Relaxed surfaces of Cu4Hf3S8 (P4332)

Miller indices refer to the conventional cell with roughly a = 10.4 Å. A slab's termination, or an adsorbate's site, needn't be the most stable one. Unless it was free, the lattice is the bulk crystal's, which may come from another functional.

A (110) slab (64 Cu, 48 Hf and 128 S atoms), relaxed in r2SCAN+rVV10 with the first 96 atoms held:
240
Lattice="14.8411 0 0 0 20.9885 0 0 0 29.7031" pbc="T T F"
S 9.286 4.001 12.861
S 5.499 4.08 12.917
S 13.052 9.038 12.917
S 9.265 9.117 12.861
S 9.286 14.495 12.861
S 5.499 14.574 12.917
S 13.052 19.532 12.917
S 9.265 19.611 12.861
Hf 9.276 6.559 13.041
Hf 9.276 17.053 13.041
Cu 7.443 0.016 13.076
Cu 3.71 2.639 13.098
Cu 11.109 2.608 13.076
S 1.707 3.776 13.132
S 13.006 3.95 13.076
Cu 0.882 5.871 13.076
Hf 12.969 6.534 13.058
Hf 5.583 6.584 13.058
Cu 2.828 7.247 13.076
S 5.545 9.168 13.076
S 2.004 9.342 13.132
Cu 0 10.479 13.098
Cu 7.443 10.51 13.076
Cu 3.71 13.133 13.098
Cu 11.109 13.102 13.076
S 1.707 14.27 13.132
S 13.006 14.444 13.076
Cu 0.882 16.365 13.076
Hf 12.969 17.029 13.058
Hf 5.583 17.078 13.058
Cu 2.828 17.741 13.076
S 5.545 19.662 13.076
S 2.004 19.836 13.132
Cu 0 20.973 13.098
Cu 7.421 4.623 13.958
Cu 11.131 8.495 13.958
Cu 7.421 15.118 13.958
Cu 11.131 18.989 13.958
S 11.075 6.4 14.783
S 7.477 6.718 14.783
S 11.075 16.894 14.783
S 7.477 17.212 14.783
S 3.925 1.246 14.921
S 14.626 1.377 14.921
Hf 14.806 3.935 14.931
S 14.626 6.494 14.941
S 3.925 6.624 14.941
Hf 3.745 9.182 14.931
S 3.925 11.741 14.921
S 14.626 11.871 14.921
Hf 14.806 14.43 14.931
S 14.626 16.988 14.941
S 3.925 17.119 14.941
Hf 3.745 19.677 14.931
S 7.477 1.153 15.079
S 11.075 1.471 15.079
S 7.477 11.647 15.079
S 11.075 11.965 15.079
Cu 7.421 3.247 15.904
Cu 11.131 9.87 15.904
Cu 7.421 13.742 15.904
Cu 11.131 20.365 15.904
S 1.707 4.095 16.73
S 2.004 9.023 16.73
S 1.707 14.589 16.73
S 2.004 19.518 16.73
Cu 2.828 0.624 16.786
Hf 5.583 1.287 16.803
Hf 9.276 1.312 16.821
Hf 12.969 1.336 16.803
Cu 0.882 2 16.786
S 13.006 3.921 16.786
Cu 3.71 5.232 16.764
Cu 11.109 5.263 16.786
Cu 0 7.886 16.764
Cu 7.443 7.855 16.786
S 5.545 9.197 16.786
Cu 2.828 11.118 16.786
Hf 5.583 11.781 16.803
Hf 9.276 11.806 16.821
Hf 12.969 11.831 16.803
Cu 0.882 12.494 16.786
S 13.006 14.415 16.786
Cu 3.71 15.726 16.764
Cu 11.109 15.757 16.786
Cu 7.443 18.349 16.786
Cu 0 18.381 16.764
S 5.545 19.691 16.786
S 5.499 3.791 16.945
S 13.052 9.327 16.945
S 5.499 14.285 16.945
S 13.052 19.821 16.945
S 9.286 3.87 17.001
S 9.265 9.248 17.001
S 9.286 14.364 17.001
S 9.265 19.742 17.001
S 7.026 6.552 7.155
S 11.526 6.565 7.155
S 7.026 17.047 7.155
S 11.526 17.06 7.155
S 11.315 0.733 7.353
S 7.236 1.891 7.353
S 11.315 11.227 7.353
S 7.236 12.385 7.353
S 0.022 1.212 7.589
S 3.688 1.411 7.589
S 0.022 11.707 7.589
S 3.688 11.905 7.589
Hf 7.3 4.369 7.891
Hf 11.251 8.748 7.891
Hf 7.3 14.864 7.891
Hf 11.251 19.243 7.891
Cu 14.75 3.306 8.376
Cu 3.801 9.811 8.376
Cu 14.75 13.801 8.376
Cu 3.801 20.306 8.376
Hf 1.855 1.312 9.24
Hf 5.621 1.325 9.204
Hf 12.93 1.299 9.204
Cu 11.241 5.567 9.151
Cu 7.311 7.551 9.151
Hf 1.855 11.806 9.24
Hf 5.621 11.819 9.204
Hf 12.93 11.793 9.204
Cu 11.241 16.061 9.151
Cu 7.311 18.045 9.151
Cu 10.174 0.487 9.296
Cu 8.377 2.137 9.296
Cu 10.174 10.981 9.296
Cu 8.377 12.631 9.296
S 9.175 4.269 9.386
S 9.376 8.849 9.386
S 9.175 14.763 9.386
S 9.376 19.343 9.386
S 12.855 3.787 9.463
S 1.78 3.86 9.504
S 5.514 3.978 9.475
S 13.037 9.14 9.475
S 1.93 9.258 9.504
S 5.697 9.331 9.463
S 12.855 14.281 9.463
S 1.78 14.354 9.504
S 5.514 14.472 9.475
S 13.037 19.634 9.475
S 1.93 19.753 9.504
S 5.697 19.825 9.463
Cu 3.601 4.98 9.979
Cu 0.11 8.137 9.979
Cu 3.601 15.475 9.979
Cu 0.11 18.632 9.979
S 14.788 1.267 11.109
S 3.763 1.357 11.109
S 14.788 11.761 11.109
S 3.763 11.851 11.109
S 11.222 1.195 11.178
S 7.329 1.428 11.178
Hf 14.775 3.804 11.211
S 14.672 6.328 11.162
S 3.879 6.79 11.162
Hf 3.776 9.314 11.211
S 11.222 11.689 11.178
S 7.329 11.923 11.178
Hf 14.775 14.298 11.211
S 14.672 16.822 11.162
S 3.879 17.284 11.162
Hf 3.776 19.808 11.211
Hf 7.416 3.929 11.277
S 7.404 6.54 11.259
S 11.148 6.578 11.259
Hf 11.135 9.189 11.277
Hf 7.416 14.423 11.277
S 7.404 17.034 11.259
S 11.148 17.072 11.259
Hf 11.135 19.683 11.277
S 7.173 6.366 18.502
S 11.378 6.752 18.502
S 7.173 16.86 18.502
S 11.378 17.246 18.502
S 7.42 1.337 18.628
S 11.131 1.287 18.628
Hf 14.83 3.924 18.632
S 0.134 6.552 18.613
S 3.577 6.566 18.613
Hf 3.721 9.194 18.632
S 7.42 11.831 18.628
S 11.131 11.781 18.628
Hf 14.83 14.418 18.632
S 0.134 17.047 18.613
S 3.577 17.06 18.613
Hf 3.721 19.688 18.632
S 3.859 1.176 18.72
S 14.693 1.448 18.72
S 3.859 11.67 18.72
S 14.693 11.942 18.72
Hf 7.513 3.869 18.88
Hf 11.039 9.249 18.88
Hf 7.513 14.363 18.88
Hf 11.039 19.743 18.88
Cu 9.955 5.481 19.514
Cu 8.596 7.637 19.514
Cu 9.955 15.976 19.514
Cu 8.596 18.131 19.514
Cu 3.881 3.133 19.808
Cu 14.67 9.984 19.808
Cu 3.881 13.628 19.808
Cu 14.67 20.479 19.808
Cu 10.991 3.085 19.939
Cu 7.561 10.032 19.939
Cu 10.991 13.58 19.939
Cu 7.561 20.527 19.939
S 1.866 4.013 20.305
Hf 5.322 6.417 20.253
Hf 13.23 6.701 20.253
S 1.844 9.105 20.305
S 1.866 14.507 20.305
Hf 5.322 16.911 20.253
Hf 13.23 17.195 20.253
S 1.844 19.599 20.305
S 12.913 4.191 20.351
S 5.639 8.927 20.351
S 12.913 14.685 20.351
S 5.639 19.421 20.351
S 5.724 4.017 20.647
S 12.827 9.1 20.647
S 5.724 14.512 20.647
S 12.827 19.595 20.647
S 9.109 3.903 20.738
Hf 1.855 6.559 20.665
S 9.442 9.215 20.738
S 9.109 14.397 20.738
Hf 1.855 17.053 20.665
S 9.442 19.709 20.738
Cu 0.002 4.544 21.428
Cu 3.708 8.574 21.428
Cu 0.002 15.038 21.428
Cu 3.708 19.069 21.428
S 3.759 6.482 22.222
S 14.793 6.636 22.222
S 3.759 16.976 22.222
S 14.793 17.13 22.222

A (110) slab (32 Cu, 24 Hf and 64 S atoms), relaxed in r2SCAN+rVV10:
120
Lattice="10.4943 0 0 0 14.8411 0 0 0 29.8619" pbc="T T F"
S 4.057 14.443 7.208
S 8.653 14.505 7.347
S 9.148 10.994 7.531
S 9.329 7.288 7.679
Hf 6.229 14.623 7.983
Cu 7.218 7.33 8.367
Cu 0.73 11.069 8.396
Cu 2.982 0.122 9.115
S 1.265 5.351 9.119
Hf 9.2 9.246 9.227
Hf 9.21 12.898 9.19
Cu 8.599 0.851 9.278
S 1.431 1.763 9.299
S 6.478 1.666 9.449
S 1.182 12.989 9.445
S 6.849 5.414 9.455
S 6.635 9.179 9.455
Hf 9.35 5.711 9.623
S 1.242 9.226 9.595
S 6.56 12.863 9.585
Cu 5.665 3.641 9.96
Cu 2.106 7.192 10.006
Cu 5.508 10.966 10.043
Cu 10.382 1.414 10.901
Hf 1.4 3.609 10.862
S 9.351 3.651 11.118
S 4.063 7.202 11.092
S 9.13 11.08 11.1
Hf 6.538 7.34 11.179
Hf 1.2 11.138 11.216
S 3.914 3.653 11.279
S 9.164 7.452 11.263
S 3.718 11.226 11.255
S 9.062 14.513 11.264
S 3.984 14.803 11.265
Hf 6.548 14.787 11.408
S 1.425 5.581 12.812
S 1.362 1.811 12.879
Cu 7.952 3.707 12.95
S 6.505 1.843 12.962
S 6.514 5.56 13.037
Cu 4.591 8.307 12.986
S 6.701 9.089 13.041
S 6.4 12.875 13.033
Hf 3.902 1.783 13.076
Hf 3.899 5.543 13.069
Cu 0.057 7.386 13.134
Cu 7.87 11.086 13.054
S 1.288 12.934 13.09
Hf 3.871 13.001 13.108
Cu 10.455 14.825 13.123
S 1.063 9.44 13.17
Cu 3.159 10.219 13.176
Cu 1.975 3.699 13.851
Cu 5.842 14.81 14.088
S 3.729 0.034 14.846
S 4.06 3.652 14.756
S 9.065 7.192 14.869
S 3.942 7.258 14.89
Hf 6.511 7.381 14.878
S 8.976 3.676 15.016
Hf 1.264 11.17 14.984
S 9.189 11.294 14.972
S 3.818 11.359 14.992
S 9.308 0.058 15.106
Cu 0.595 3.742 15.774
Cu 7.222 0.011 16.011
Cu 5.208 3.726 16.739
Cu 8.406 8.332 16.686
S 6.31 9.112 16.692
Cu 5.304 11.165 16.727
Hf 9.15 1.928 16.786
S 6.535 5.617 16.772
Hf 9.118 5.551 16.754
S 1.152 5.676 16.829
Cu 2.623 7.466 16.808
S 1.454 9.462 16.821
S 1.267 12.991 16.824
Hf 9.146 13.009 16.793
Cu 2.705 0.004 16.912
S 1.258 1.867 16.9
Cu 9.838 10.245 16.876
S 6.609 1.899 16.983
S 6.672 12.97 17.05
Hf 1.301 3.765 18.454
S 9.161 0.058 18.583
S 9.231 3.748 18.597
S 3.814 4.039 18.598
S 8.965 7.325 18.607
Hf 6.448 7.414 18.645
S 3.917 11.099 18.599
S 4.104 0.059 18.744
Hf 1.291 11.211 18.683
S 3.883 7.472 18.762
S 9.31 11.35 18.77
Hf 6.647 0.101 19
Cu 5.135 2.296 18.961
Cu 0.26 7.586 19.819
Cu 0.418 0.069 19.902
Cu 7.353 11.36 19.856
Hf 4.103 12.841 20.238
S 1.313 5.689 20.277
S 6.49 9.325 20.267
S 1.231 2.044 20.412
S 6.429 5.562 20.416
S 1.388 9.372 20.407
S 1.602 13.137 20.407
S 6.678 1.947 20.563
Cu 3.352 2.86 20.583
Hf 3.953 9.305 20.635
Cu 8.229 3.588 20.747
Hf 3.962 5.653 20.672
S 6.512 13.201 20.743
Cu 5.978 7.482 21.466
Cu 1.971 11.222 21.495
Hf 0.982 3.928 21.879
S 4.082 11.264 22.183
S 3.901 7.558 22.331
S 3.406 4.047 22.515
S 9.304 4.109 22.654

A (210) slab (48 Cu, 36 Hf and 96 S atoms), relaxed in r2SCAN+rVV10 with the first 86 atoms held:
180
Lattice="10.4943 0 0 0 23.4659 0 0 0 29.9358" pbc="T T F"
S 6.4 5.157 11.935
S 3.776 11.246 11.912
S 1.456 17.126 11.905
S 1.471 5.438 12.029
Hf 3.96 17.002 12.013
S 6.544 17.032 12.041
S 9.197 22.886 12.015
S 3.791 23.051 12.022
Hf 1.287 22.89 12.057
S 9.342 11.152 12.193
Cu 9.87 6.203 12.342
Cu 2 14.974 12.285
Cu 5.263 7.047 12.6
Cu 0.016 18.766 12.642
Cu 4.623 19.61 12.9
Cu 7.247 10.839 12.958
S 4.095 14.66 13.049
S 9.038 2.762 13.221
S 3.95 2.927 13.227
Hf 6.534 2.922 13.186
S 1.297 8.78 13.202
Hf 9.207 8.811 13.23
S 6.718 20.374 13.214
S 6.703 8.687 13.338
S 9.023 14.566 13.331
S 1.153 20.656 13.308
Cu 3.247 21.456 13.516
Cu 2.639 10.581 13.802
Cu 7.855 22.286 13.816
Cu 0.624 14.359 14.131
S 6.414 0.574 14.21
S 4.001 17.979 14.323
S 9.117 17.986 14.304
S 1.326 0.567 14.375
Hf 3.911 0.609 14.37
S 3.921 6.447 14.401
Hf 1.336 6.475 14.37
Hf 9.182 12.309 14.414
Hf 6.559 18.153 14.37
S 9.327 6.583 14.494
S 1.246 12.242 14.582
S 6.624 12.262 14.588
Cu 10.479 2.367 14.975
Cu 5.232 14.059 14.961
S 1.377 4.165 15.348
S 6.494 4.184 15.354
S 4.08 9.843 15.441
Hf 3.935 4.118 15.522
S 9.168 9.979 15.535
Hf 6.584 9.951 15.566
Hf 9.158 15.817 15.566
S 6.573 15.859 15.561
Hf 1.312 21.739 15.566
S 3.87 21.906 15.632
S 9.248 21.913 15.613
S 1.167 15.852 15.726
Cu 5.871 2.068 15.805
Cu 7.886 5.846 16.134
Cu 2.608 17.606 16.12
Cu 8.495 18.436 16.42
S 3.776 1.86 16.605
S 1.456 7.74 16.598
S 6.4 19.236 16.628
Hf 3.96 7.615 16.706
S 6.544 7.646 16.734
Hf 1.287 13.504 16.75
S 9.197 13.499 16.708
S 3.791 13.665 16.715
S 1.471 19.518 16.722
S 9.342 1.766 16.886
Cu 2 5.587 16.978
Cu 9.87 20.282 17.036
Cu 0.016 9.379 17.335
Cu 5.263 21.126 17.294
Cu 4.623 10.223 17.594
Cu 7.247 1.452 17.651
S 4.095 5.274 17.743
S 6.718 10.988 17.907
S 9.038 16.841 17.914
S 3.95 17.006 17.921
Hf 6.534 17.002 17.879
S 1.297 22.86 17.895
Hf 9.207 22.89 17.923
S 9.023 5.18 18.024
S 1.153 11.269 18.001
S 6.703 22.766 18.031
S 9.396 20.475 7.516
S 9.022 12.115 8.124
S 1.251 17.916 8.244
Cu 7.285 20.327 8.212
S 1.733 6.563 8.428
S 6.008 6.356 8.491
S 4.291 12.221 8.485
S 6.856 18.168 8.463
S 9.184 0.527 8.572
Hf 9.329 18.328 8.792
Hf 6.837 11.975 8.878
Cu 2.73 4.775 9.071
Cu 3.91 6.919 9.076
Cu 0.769 0.325 9.403
Cu 5.019 17.564 9.431
S 4.081 3.188 9.478
S 8.831 3.922 9.5
S 1.346 9.94 9.601
S 3.793 15.783 9.591
S 9.259 15.95 9.644
Cu 2.068 19.52 9.561
Hf 9.238 21.827 9.64
Hf 6.306 4.281 9.705
S 6.393 9.758 9.725
Cu 7.347 7.589 9.758
Hf 3.737 10.066 9.813
Hf 1.179 15.961 9.81
S 1.286 21.619 9.889
S 6.66 21.68 9.862
Cu 9.948 11.326 9.986
Hf 1.388 7.585 10.607
S 1.433 13.603 10.55
S 6.571 13.52 10.747
S 4.057 19.254 10.696
Hf 9.173 1.805 10.783
Hf 3.961 13.512 10.755
Cu 5.591 23.358 10.826
S 6.614 1.828 10.872
S 9.283 7.783 10.873
Hf 6.616 19.405 10.861
S 9.181 19.414 10.936
S 1.176 1.772 11.056
S 3.868 7.951 11.063
Cu 5.837 11.407 11.246
Cu 2.735 3.554 11.325
Cu 7.968 15.27 11.418
Cu 8.487 4.337 11.675
Cu 3.24 12.089 18.261
Cu 2.72 1.156 18.518
Cu 7.982 12.872 18.611
Cu 0.59 5.019 18.69
S 9.115 8.475 18.873
S 6.423 14.654 18.88
S 3.934 20.478 19
S 4.036 8.643 19.063
S 1.367 14.598 19.064
Cu 0.344 16.534 19.11
Hf 1.369 20.487 19.075
S 1.324 2.906 19.188
Hf 9.209 2.914 19.181
Hf 3.926 14.621 19.153
S 9.304 20.638 19.24
Hf 6.635 8.841 19.328
S 6.68 2.823 19.386
Cu 4.701 5.101 19.95
S 6.533 18.273 20.047
Hf 6.427 0.465 20.126
Hf 8.984 6.361 20.123
S 1.413 18.212 20.074
S 1.145 6.668 20.211
Cu 2.1 8.837 20.178
Hf 1.058 12.145 20.231
S 4.011 0.476 20.292
S 9.04 0.643 20.345
S 6.593 6.486 20.335
Hf 3.991 18.065 20.296
S 3.583 12.504 20.436
Cu 7.315 20.372 20.375
S 9.328 13.238 20.458
Cu 6.017 16.101 20.533
Cu 10.267 22.328 20.505
Cu 9.157 9.508 20.86
Cu 7.977 11.651 20.865
Hf 1.59 4.452 21.058
Hf 4.082 21.564 21.144
S 0.76 10.07 21.445
S 3.937 15.9 21.364
S 9.539 4.205 21.451
S 6.98 9.863 21.507
S 1.609 21.724 21.472
Cu 2.038 19.565 21.724
S 6.498 21.976 21.692
S 3.775 4.311 21.812
S 4.148 19.417 22.419

A (311) slab (64 Cu, 48 Hf and 128 S atoms), relaxed in r2SCAN+rVV10 with the first 116 atoms held:
240
Lattice="14.8411 0 0 7.4206 24.6112 0 0 0 29.2081" pbc="T T F"
Cu 11.131 11.242 11.783
Cu 7.421 19.604 12.12
S 18.393 14.541 12.207
S 9.342 20.778 12.168
S 20.396 20.862 12.216
S 3.766 2.035 12.286
S 15.056 2.219 12.303
S 9.209 8.185 12.303
S 10.916 2.275 12.421
S 12.996 8.168 12.399
S 16.717 8.384 12.353
S 11.131 14.518 12.362
S 14.841 14.531 12.388
S 16.676 20.69 12.353
Cu 13.959 0.266 12.535
S 5.417 8.509 12.486
Cu 4.593 12.572 12.535
S 7.579 14.665 12.469
S 13.134 20.713 12.534
S 7.365 2.171 12.574
Cu 7.399 4.468 12.748
Cu 18.573 16.774 12.748
Cu 14.841 4.461 12.785
Cu 11.131 16.807 12.767
Hf 1.873 0.533 13.143
Hf 11.113 6.686 13.143
Hf 12.986 12.896 13.143
Hf 16.679 12.87 13.128
Hf 5.565 0.528 13.172
Hf 9.258 0.554 13.187
Hf 3.693 6.738 13.172
Hf 9.293 12.891 13.172
Hf 14.876 19.018 13.157
Cu 7.421 8.963 13.529
Cu 11.131 21.229 13.548
Cu 14.819 8.956 13.567
Cu 18.573 21.262 13.567
S 14.785 11.253 13.741
Cu 12.013 0.853 13.78
S 12.838 4.916 13.828
Cu 6.538 13.158 13.78
S 13.134 17.322 13.781
S 7.579 23.371 13.846
S 5.576 5.256 13.916
S 3.496 11.15 13.894
S 14.841 23.505 13.927
S 9.296 5.04 13.962
S 1.789 5.239 14.011
S 7.635 11.205 14.012
S 11.187 11.389 14.029
S 16.676 17.346 13.962
S 11.131 23.517 13.953
S 5.555 17.173 14.099
S 9.342 17.258 14.147
S 18.393 23.494 14.107
Cu 7.421 18.431 14.194
Cu 3.71 2.183 14.532
Hf 11.096 3.356 14.739
Hf 14.859 15.667 14.71
Hf 7.438 15.656 14.769
Cu 3.71 4.529 14.947
Cu 14.841 12.892 15.284
S 16.763 14.066 15.332
S 10.972 7.829 15.371
S 12.976 14.15 15.38
S 18.607 19.934 15.45
S 1.789 1.473 15.467
S 9.296 1.672 15.517
S 3.71 7.806 15.526
S 9.255 13.977 15.517
S 15.056 20.118 15.467
S 5.576 1.456 15.563
S 7.421 7.819 15.552
S 15 7.952 15.633
S 10.916 20.174 15.585
S 12.838 1.797 15.651
Cu 12.013 5.859 15.699
S 5.714 14.001 15.698
Cu 13.959 18.165 15.699
S 7.365 20.07 15.738
Cu 3.71 10.095 15.931
Cu 11.153 10.062 15.912
Cu 7.399 22.367 15.912
Cu 14.841 22.361 15.949
Hf 11.113 0.026 16.336
Hf 1.873 6.179 16.336
Hf 5.565 6.184 16.307
Hf 9.258 6.158 16.292
Hf 7.455 12.306 16.322
Hf 5.565 18.427 16.336
Hf 16.714 18.432 16.307
Hf 11.113 24.585 16.307
Hf 9.258 18.453 16.351
Cu 7.399 2.244 16.731
Cu 14.841 2.251 16.694
Cu 11.153 14.55 16.731
Cu 18.551 14.516 16.712
S 7.365 4.541 16.905
Cu 13.959 6.446 16.944
S 5.714 10.61 16.945
Cu 12.013 18.752 16.944
S 15 16.659 17.01
S 12.838 22.815 16.992
S 10.916 4.438 17.058
S 9.255 10.634 17.126
S 7.421 16.793 17.091
S 18.551 16.805 17.117
S 9.296 22.939 17.126
S 20.417 23.155 17.08
S 15.056 4.493 17.176
S 3.766 4.677 17.193
S 16.63 23.138 17.176
S 12.976 10.461 17.263
S 16.763 10.546 17.311
S 10.972 16.782 17.272
Cu 14.841 11.719 17.359
S 13.056 17.967 7.602
S 17.292 18.222 7.744
S 9.719 18.441 7.694
S 13.089 5.907 7.778
S 1.883 6.011 7.846
Cu 14.866 7.257 7.853
Cu 11.723 19.624 8.051
Cu 16.505 16.355 8.407
S 10.73 21.441 8.742
Hf 14.912 4.549 8.754
S 1.739 2.615 8.878
S 16.381 14.31 8.944
Hf 11.214 16.893 8.915
S 7.478 8.829 9.043
S 18.566 21.103 9.041
S 10.989 8.564 9.098
Cu 18.782 17.043 9.06
S 13.155 2.744 9.17
S 9.38 15.137 9.157
S 5.344 15.294 9.169
S 7.357 21.257 9.238
S 3.671 8.904 9.292
S 12.854 15.046 9.28
Cu 13.917 19.085 9.284
S 14.962 21.089 9.318
S 14.783 8.858 9.417
Hf 16.816 19.43 9.82
Hf 9.326 19.711 9.821
Hf 12.874 7.231 9.914
Hf 16.777 7.355 9.943
Hf 18.542 13.733 9.944
Hf 14.887 1.294 10.082
Hf 8.982 7.276 10.105
Hf 11.057 13.656 10.097
Hf 20.334 19.755 10.082
Cu 11.166 23.054 10.12
Cu 7.377 10.748 10.182
Cu 7.357 15.714 10.238
Cu 18.671 22.983 10.217
Cu 5.702 8.334 10.256
Cu 14.808 10.934 10.25
Cu 14.94 15.551 10.297
S 7.355 18.059 10.438
S 7.696 5.223 10.541
S 5.35 11.777 10.557
S 20.61 24.085 10.567
Cu 2.828 3.374 10.679
Cu 11.774 3.476 10.741
S 12.911 11.972 10.707
S 11.076 5.615 10.808
S 16.792 11.771 10.819
S 9.214 11.941 10.825
S 15.075 17.826 10.845
S 9.246 24.11 10.757
S 14.861 5.666 10.872
Cu 5.652 5.773 10.856
S 11.044 18.136 10.937
S 13.035 23.914 10.932
Cu 7.462 0.588 10.974
S 3.495 5.519 10.981
S 18.686 18.164 11.023
S 16.748 23.929 10.979
Cu 11.124 8.868 11.32
Hf 3.687 10.053 11.512
Hf 14.847 22.218 11.526
Hf 7.484 22.388 11.484
Cu 6.766 14.785 17.584
Cu 18.577 20.16 17.657
Hf 7.397 8.921 17.936
Hf 11.083 21.328 17.91
Hf 14.892 8.906 18.025
Cu 18.544 22.489 18.155
S 3.521 1.169 18.532
Cu 7.439 6.107 18.526
S 9.348 7.359 18.52
Cu 5.686 0.965 18.608
S 14.873 1.037 18.611
S 5.546 7.39 18.594
S 11.089 1.12 18.69
Cu 11.789 3.263 18.744
S 11.073 13.27 18.728
S 16.635 19.439 18.74
S 12.983 19.682 18.747
Cu 2.865 3.323 18.792
S 16.686 7.261 18.771
Cu 13.994 15.617 18.796
S 20.417 19.325 18.847
S 7.722 1.539 18.948
Cu 5.291 13.109 18.942
S 7.486 13.195 18.871
S 9.439 19.384 18.863
S 13.198 7.276 18.954
S 14.708 13.379 18.984
S 18.126 13.883 18.951
Hf 18.478 17.995 19.145
Cu 5.438 10.576 19.23
Cu 13.06 23.024 19.232
Cu 11.228 8.389 19.334
Hf 9.353 11.543 19.333
Hf 12.875 11.68 19.332
Cu 7.506 20.384 19.314
Cu 14.906 20.787 19.315
Hf 16.433 24.105 19.35
Hf 14.913 5.419 19.397
Cu 3.683 8.512 19.381
Hf 16.869 11.774 19.366
Hf 11.511 17.856 19.359
Hf 9.372 23.977 19.554
Hf 20.286 24.103 19.554
S 7.537 10.034 20.14
S 7.358 22.469 20.074
S 14.884 10.288 20.2
S 11.06 22.357 20.19
S 13.173 3.987 20.32
S 18.409 22.759 20.383
S 11.147 10.3 20.527
S 12.74 16.286 20.518
S 14.853 22.648 20.493
S 1.757 4.084 20.584
S 3.668 10.414 20.551
Hf 14.913 2.164 20.722
Cu 7.441 24.073 21.631
S 1.883 0.697 21.651
S 13.087 0.814 21.704

A (211) slab (48 Cu, 36 Hf and 96 S atoms), relaxed in r2SCAN+rVV10 with the first 94 atoms held:
180
Lattice="14.8411 0 0 0 18.1766 0 0 0 29.8903" pbc="T T F"
Hf 9.293 2.3 11.742
S 1.835 6.825 11.744
S 1.876 15.896 11.72
Cu 7.421 7.934 11.784
S 12.996 15.691 11.803
S 5.417 16.042 11.83
S 5.555 6.679 11.909
S 9.342 6.77 11.942
Cu 6.538 2.669 12.294
S 14.785 0.787 12.587
S 0.215 9.816 12.744
S 3.496 0.711 12.756
S 11.187 0.97 12.847
Hf 0.017 5.302 12.773
Hf 7.438 5.302 12.833
S 3.766 9.633 12.759
Cu 0 12.109 12.828
Cu 7.399 12.109 12.79
Hf 3.693 14.418 12.813
Hf 11.113 14.361 12.793
Cu 7.421 16.671 12.778
Cu 14.819 16.671 12.816
S 7.635 0.787 12.862
S 10.916 9.892 12.85
S 7.365 9.816 13.019
Cu 13.959 7.934 13.312
S 1.921 3.833 13.664
S 12.976 3.924 13.697
Cu 0 2.669 13.822
S 12.838 12.738 13.776
S 5.576 13.088 13.803
S 9.255 3.778 13.862
Hf 1.873 8.303 13.864
Hf 5.565 8.303 13.894
Hf 9.258 8.331 13.904
S 9.296 12.883 13.886
S 1.789 13.088 13.9
S 5.714 3.833 14.036
Cu 12.013 8.728 14.436
S 10.972 15.875 14.789
Cu 3.71 0.027 14.945
Hf 7.455 2.272 14.945
Cu 3.71 4.517 14.945
S 0.159 6.679 14.865
S 3.71 6.841 14.945
S 7.421 6.825 14.922
Cu 3.71 10.169 14.945
Hf 11.096 11.36 14.945
Cu 3.71 12.552 14.945
S 3.71 15.879 14.945
Cu 11.153 18.168 14.932
Cu 11.153 4.553 14.958
S 7.421 15.896 14.969
S 0.159 16.042 15.025
S 10.972 6.846 15.101
Cu 12.013 13.993 15.455
S 5.714 0.711 15.854
S 9.255 0.766 16.028
S 1.789 9.633 15.99
S 9.296 9.837 16.004
Hf 1.873 14.418 16.026
Hf 5.565 14.418 15.996
Hf 9.258 14.39 15.986
Cu 0 1.875 16.069
S 5.576 9.633 16.087
S 12.838 9.983 16.114
S 12.976 0.62 16.194
S 1.921 0.711 16.226
Cu 13.959 14.787 16.578
S 7.365 12.904 16.872
S 11.187 3.574 17.043
S 7.635 3.758 17.028
S 10.916 12.829 17.04
S 3.496 3.833 17.135
Cu 7.421 6.05 17.113
Cu 14.819 6.05 17.075
Hf 3.693 8.303 17.077
Hf 11.113 8.359 17.097
Cu 0 10.612 17.062
Cu 7.399 10.612 17.1
S 0.215 12.904 17.147
S 3.766 13.088 17.132
Hf 0.017 17.419 17.117
Hf 7.438 17.419 17.057
S 14.785 3.758 17.303
Cu 6.538 1.875 17.597
S 9.342 15.951 17.949
S 5.555 16.042 17.981
Hf 9.293 2.244 18.148
S 5.417 6.679 18.061
S 12.996 7.029 18.088
Cu 7.421 14.787 18.106
S 1.835 15.896 18.147
S 1.876 6.825 18.17
Cu 0.016 13.96 7.478
S 13.087 12.606 7.651
S 1.897 12.791 7.696
S 10.842 15.356 8.513
S 3.51 15.987 8.515
S 7.036 15.053 8.62
S 14.694 15.797 8.724
Hf 0.111 11.496 8.845
Hf 11.187 2.168 8.857
S 1.828 9.651 9.319
Cu 0.11 17.891 9.336
S 9.354 0.895 9.545
S 13.052 0.905 9.494
S 13.226 9.736 9.543
Hf 12.838 14.272 9.517
S 5.615 0.62 9.554
S 1.954 0.831 9.559
Hf 1.951 14.506 9.554
Hf 8.924 14.221 9.836
Cu 5.007 14.886 9.823
Cu 6.628 16.884 9.755
S 3.57 3.717 10.363
S 11.185 3.816 10.531
S 7.901 12.09 10.533
Cu 5.846 12.716 10.593
Cu 11.063 16.088 10.617
Hf 3.737 17.51 10.553
S 14.821 3.78 10.721
Hf 0.156 8.534 10.715
S 11.111 12.83 10.734
S 0.02 12.953 10.733
Cu 11.232 0.297 10.758
S 7.647 3.905 10.776
S 3.662 12.885 10.756
Cu 2.993 10.71 10.913
Cu 4.627 1.905 11.036
Cu 11.839 10.707 10.981
Cu 11.271 5.952 11.282
Cu 3.678 5.627 11.357
S 13.272 6.819 11.451
Hf 1.958 2.321 11.574
Hf 13.086 2.299 11.778
S 9.156 15.674 11.767
Hf 13.086 2.245 18.112
S 9.156 7.047 18.124
Hf 1.958 2.223 18.316
S 13.272 15.902 18.439
Cu 3.678 17.094 18.533
Cu 11.271 16.769 18.609
Cu 4.627 2.64 18.855
Cu 11.839 12.014 18.909
Cu 2.993 12.011 18.978
S 7.647 0.639 19.114
Cu 11.232 4.247 19.133
S 3.662 9.836 19.134
S 14.821 0.764 19.169
S 0.02 9.767 19.157
S 11.111 9.891 19.156
Hf 0.156 14.187 19.176
Hf 3.737 5.211 19.338
Cu 11.063 6.633 19.273
Cu 5.846 10.005 19.297
S 11.185 0.728 19.359
S 7.901 10.631 19.357
S 3.57 0.828 19.528
Cu 6.628 5.836 20.135
Cu 5.007 7.835 20.067
Hf 8.924 8.5 20.054
S 9.354 3.649 20.345
S 1.954 3.713 20.332
S 5.615 3.924 20.336
Hf 1.951 8.215 20.336
S 13.226 12.984 20.348
S 13.052 3.639 20.397
Hf 12.838 8.449 20.373
Cu 0.11 4.83 20.554
S 1.828 13.069 20.572
Hf 11.187 2.376 21.033
Hf 0.111 11.225 21.046
S 14.694 6.924 21.167
S 7.036 7.668 21.27
S 3.51 6.733 21.375
S 10.842 7.364 21.378
S 1.897 9.929 22.194
S 13.087 10.115 22.239
Cu 0.016 8.76 22.412
